Relaxed structures: Ir(001) on LaInO3(001) (orthorhombic perovskite structure)

The metal film is strained to fit the substrate, and the learned potential PET-MAD placed it. DFT then relaxed the substrate's upper half and the film's two nearest planes, with the rest of the film rigid.

The interface (16 In, 52 Ir, 16 La and 48 O atoms), relaxed in r2SCAN+rVV10:
132
Lattice="5.9343 0 0 0 16.4382 0 0 0 28.825" pbc="T T F"
O 3.783 4.197 5.5
O 3.782 8.13 5.5
O 3.783 12.416 5.5
O 3.782 16.349 5.5
O 0.314 2.054 5.646
O 0.314 10.273 5.646
La 2.694 2.054 6.011
La 2.694 10.273 6.011
La 2.743 6.163 6.271
La 2.743 14.382 6.271
In 5.682 0.082 6.353
In 5.682 4.025 6.353
In 5.682 8.302 6.353
In 5.682 12.244 6.353
O 0.272 6.163 6.522
O 0.272 14.383 6.522
O 1.662 0.404 7.445
O 1.663 3.704 7.445
O 1.662 8.623 7.445
O 1.663 11.923 7.445
O 4.843 0.353 8.255
O 4.843 3.756 8.256
O 4.843 8.572 8.255
O 4.843 11.975 8.256
O 3.23 6.164 8.518
O 3.23 14.383 8.518
In 2.946 0.009 9.166
La 0.292 2.054 9.151
In 2.946 4.099 9.167
In 2.946 8.229 9.166
La 0.292 10.273 9.151
In 2.946 12.318 9.167
La 5.645 6.164 9.259
La 5.645 14.383 9.259
O 2.681 2.054 9.793
O 2.681 10.273 9.793
O 1.177 4.597 10.318
O 1.177 7.732 10.318
O 1.177 12.816 10.318
O 1.177 15.951 10.318
O 4.14 4.651 10.887
O 4.114 7.702 10.945
O 4.132 12.826 10.91
O 4.11 15.91 10.904
O 5.632 2.043 11.495
O 5.622 10.257 11.48
In 5.886 4.121 12.035
La 2.669 6.149 11.985
In 5.907 12.307 12.014
La 2.666 14.331 11.963
In 5.889 16.426 12.007
In 5.884 8.214 12.066
La 3.166 2.02 12.177
La 3.177 10.273 12.195
O 0.248 14.378 12.549
O 0.249 6.165 12.669
O 1.725 3.58 13.212
O 1.748 11.864 13.157
O 1.687 8.693 13.304
O 1.658 0.485 13.385
O 4.571 0.301 13.685
O 4.541 3.714 13.658
O 4.598 8.695 13.797
O 4.616 11.957 13.755
O 3.143 6.165 14.342
O 3.154 14.403 14.3
La 0.032 2.022 14.688
La 0.192 10.382 14.735
La 5.585 14.422 14.756
La 5.564 6.183 14.906
In 2.838 4.119 15.04
In 2.87 8.213 15.095
In 2.917 16.386 15.101
In 2.99 12.439 15.17
O 3.585 2.035 15.519
O 2.46 10.361 15.524
O 0.908 12.728 15.648
O 0.672 4.038 15.714
O 0.467 16.372 16.038
O 0.622 8.104 16.109
Ir 1.775 0.515 17.541
Ir 3.959 1.913 17.545
Ir 0.372 3.206 17.584
Ir 1.332 6.816 17.605
Ir 5.799 9.463 17.591
Ir 2.277 10.561 17.568
Ir 4.464 11.968 17.638
Ir 0.841 13.177 17.616
Ir 3.135 14.448 17.636
Ir 5.347 15.733 17.647
Ir 3.595 8.126 17.684
Ir 2.707 4.363 17.752
Ir 4.908 5.629 17.765
Ir 5.801 1.29 19.413
Ir 4.051 10.041 19.447
Ir 0.42 11.249 19.424
Ir 3.547 16.407 19.427
Ir 2.193 2.413 19.459
Ir 4.537 3.638 19.481
Ir 0.827 5.056 19.485
Ir 3.071 6.339 19.491
Ir 5.426 7.485 19.495
Ir 1.737 8.835 19.483
Ir 2.656 12.567 19.452
Ir 4.96 13.838 19.46
Ir 1.306 15.044 19.466
Ir 1.749 0.561 21.375
Ir 4.032 1.826 21.375
Ir 0.38 3.09 21.375
Ir 2.662 4.355 21.375
Ir 4.944 5.619 21.375
Ir 1.293 6.883 21.375
Ir 3.575 8.148 21.375
Ir 5.857 9.412 21.375
Ir 2.206 10.677 21.375
Ir 4.488 11.941 21.375
Ir 0.836 13.206 21.375
Ir 3.119 14.47 21.375
Ir 5.401 15.735 21.375
Ir 5.857 1.193 23.292
Ir 2.206 2.458 23.292
Ir 4.488 3.722 23.292
Ir 0.836 4.987 23.292
Ir 3.118 6.251 23.292
Ir 5.401 7.516 23.292
Ir 1.749 8.78 23.292
Ir 4.032 10.045 23.292
Ir 0.38 11.309 23.292
Ir 2.662 12.574 23.292
Ir 4.944 13.838 23.292
Ir 1.293 15.103 23.292
Ir 3.575 16.367 23.292

The substrate's slab alone (16 In, 16 La and 48 O atoms), relaxed in r2SCAN+rVV10:
80
Lattice="5.9343 0 0 0 16.4382 0 0 0 28.825" pbc="T T F"
O 3.783 4.197 5.5
O 3.782 8.13 5.5
O 3.783 12.416 5.5
O 3.782 16.349 5.5
O 0.314 2.054 5.646
O 0.314 10.273 5.646
La 2.694 2.054 6.011
La 2.694 10.273 6.011
La 2.743 6.163 6.271
La 2.743 14.382 6.271
In 5.682 0.082 6.353
In 5.682 4.025 6.353
In 5.682 8.302 6.353
In 5.682 12.244 6.353
O 0.272 6.163 6.522
O 0.272 14.383 6.522
O 1.662 0.404 7.445
O 1.663 3.704 7.445
O 1.662 8.623 7.445
O 1.663 11.923 7.445
O 4.843 0.353 8.255
O 4.843 3.756 8.256
O 4.843 8.572 8.255
O 4.843 11.975 8.256
O 3.23 6.164 8.518
O 3.23 14.383 8.518
In 2.946 0.009 9.166
La 0.292 2.054 9.151
In 2.946 4.099 9.167
In 2.946 8.229 9.166
La 0.292 10.273 9.151
In 2.946 12.318 9.167
La 5.645 6.164 9.259
La 5.645 14.383 9.259
O 2.681 2.054 9.793
O 2.681 10.273 9.793
O 1.177 4.597 10.318
O 1.177 7.732 10.318
O 1.177 12.816 10.318
O 1.177 15.951 10.318
O 4.159 4.646 10.912
O 4.138 7.674 10.928
O 4.14 12.88 10.93
O 4.146 15.91 10.922
O 5.634 2.054 11.439
O 5.626 10.273 11.479
La 2.663 6.132 11.982
La 2.666 14.409 11.989
In 5.905 0.011 12.079
La 3.258 2.053 12.104
In 5.91 4.094 12.079
In 5.886 8.194 12.066
In 5.888 12.345 12.066
La 3.247 10.265 12.163
O 0.269 6.15 12.733
O 0.282 14.392 12.73
O 1.835 0.417 13.032
O 1.883 3.756 12.993
O 1.802 8.612 13.036
O 1.807 11.925 13.032
O 4.628 0.412 13.779
O 4.643 3.663 13.781
O 4.652 8.647 13.829
O 4.659 11.896 13.839
O 3.279 6.11 14.687
O 3.267 14.421 14.667
In 2.743 0.096 14.903
In 2.748 3.991 14.893
In 2.794 8.21 14.878
La 0.265 10.255 14.921
In 2.792 12.316 14.871
La 5.758 6.118 15.002
La 5.754 14.395 14.998
La 5.711 2.027 15.214
O 2.686 10.261 15.365
O 3.332 2.039 15.623
O 0.874 7.997 15.74
O 0.887 12.527 15.747
O 0.858 4.15 15.753
O 0.846 16.35 15.775

The substrate's slab alone (16 In, 16 La and 48 O atoms), relaxed in r2SCAN+rVV10:
80
Lattice="5.9343 0 0 0 16.4382 0 0 0 28.825" pbc="T T F"
O 3.783 4.197 5.5
O 3.782 8.13 5.5
O 3.783 12.416 5.5
O 3.782 16.349 5.5
O 0.314 2.054 5.646
O 0.314 10.273 5.646
La 2.694 2.054 6.011
La 2.694 10.273 6.011
La 2.743 6.163 6.271
La 2.743 14.382 6.271
In 5.682 0.082 6.353
In 5.682 4.025 6.353
In 5.682 8.302 6.353
In 5.682 12.244 6.353
O 0.272 6.163 6.522
O 0.272 14.383 6.522
O 1.662 0.404 7.445
O 1.663 3.704 7.445
O 1.662 8.623 7.445
O 1.663 11.923 7.445
O 4.843 0.353 8.255
O 4.843 3.756 8.256
O 4.843 8.572 8.255
O 4.843 11.975 8.256
O 3.23 6.164 8.518
O 3.23 14.383 8.518
In 2.946 0.009 9.166
La 0.292 2.054 9.151
In 2.946 4.099 9.167
In 2.946 8.229 9.166
La 0.292 10.273 9.151
In 2.946 12.318 9.167
La 5.645 6.164 9.259
La 5.645 14.383 9.259
O 2.681 2.054 9.793
O 2.681 10.273 9.793
O 1.177 4.597 10.318
O 1.177 7.732 10.318
O 1.177 12.816 10.318
O 1.177 15.951 10.318
O 4.158 4.656 10.916
O 4.158 7.67 10.916
O 4.158 12.876 10.916
O 4.158 15.889 10.916
O 5.628 2.054 11.456
O 5.628 10.273 11.456
La 2.671 6.164 11.991
La 2.671 14.383 11.991
In 5.903 0.004 12.081
La 3.247 2.054 12.11
In 5.903 4.105 12.081
In 5.903 8.223 12.081
La 3.247 10.273 12.11
In 5.903 12.324 12.081
O 0.264 6.164 12.75
O 0.264 14.383 12.75
O 1.865 0.358 12.997
O 1.865 3.749 12.997
O 1.865 8.578 12.997
O 1.865 11.969 12.997
O 4.616 0.405 13.796
O 4.616 3.703 13.796
O 4.616 8.624 13.796
O 4.616 11.922 13.796
O 3.232 6.163 14.741
O 3.232 14.383 14.741
In 2.706 0.081 14.898
In 2.706 4.026 14.898
In 2.706 8.3 14.898
In 2.706 12.245 14.898
La 5.704 6.163 14.987
La 5.704 14.383 14.987
La 5.654 2.054 15.23
La 5.654 10.273 15.23
O 3.276 2.054 15.601
O 3.276 10.273 15.601
O 0.805 4.192 15.75
O 0.805 8.134 15.751
O 0.805 12.412 15.75
O 0.805 16.353 15.751

The strained film alone (52 Ir atoms), relaxed in r2SCAN+rVV10:
52
Lattice="5.9343 0 0 0 16.4382 0 0 0 28.825" pbc="T T F"
Ir 2.282 0.616 17.959
Ir 4.564 1.88 17.959
Ir 0.912 3.145 17.959
Ir 3.195 4.409 17.959
Ir 5.477 5.674 17.959
Ir 1.825 6.938 17.959
Ir 4.108 8.203 17.959
Ir 0.456 9.467 17.959
Ir 2.738 10.732 17.959
Ir 5.021 11.996 17.959
Ir 1.369 13.261 17.959
Ir 3.651 14.525 17.959
Ir -0.001 15.79 17.959
Ir 0.457 1.248 19.757
Ir 2.739 2.513 19.757
Ir 5.021 3.777 19.757
Ir 1.369 5.042 19.757
Ir 3.652 6.306 19.757
Ir 0 7.571 19.757
Ir 2.282 8.835 19.757
Ir 4.565 10.1 19.757
Ir 0.913 11.364 19.757
Ir 3.195 12.629 19.757
Ir 5.478 13.893 19.757
Ir 1.826 15.158 19.757
Ir 4.108 16.422 19.757
Ir 2.282 0.617 21.666
Ir 4.565 1.881 21.666
Ir 0.913 3.146 21.666
Ir 3.195 4.41 21.666
Ir 5.478 5.675 21.666
Ir 1.826 6.939 21.666
Ir 4.108 8.204 21.666
Ir 0.457 9.468 21.666
Ir 2.739 10.733 21.666
Ir 5.021 11.997 21.666
Ir 1.37 13.262 21.666
Ir 3.652 14.526 21.666
Ir 0 15.79 21.666
Ir 0.457 1.249 23.583
Ir 2.739 2.514 23.583
Ir 5.021 3.778 23.583
Ir 1.369 5.043 23.583
Ir 3.652 6.307 23.583
Ir 0 7.571 23.583
Ir 2.282 8.836 23.583
Ir 4.565 10.1 23.583
Ir 0.913 11.365 23.583
Ir 3.195 12.629 23.583
Ir 5.478 13.894 23.583
Ir 1.826 15.158 23.583
Ir 4.108 16.423 23.583
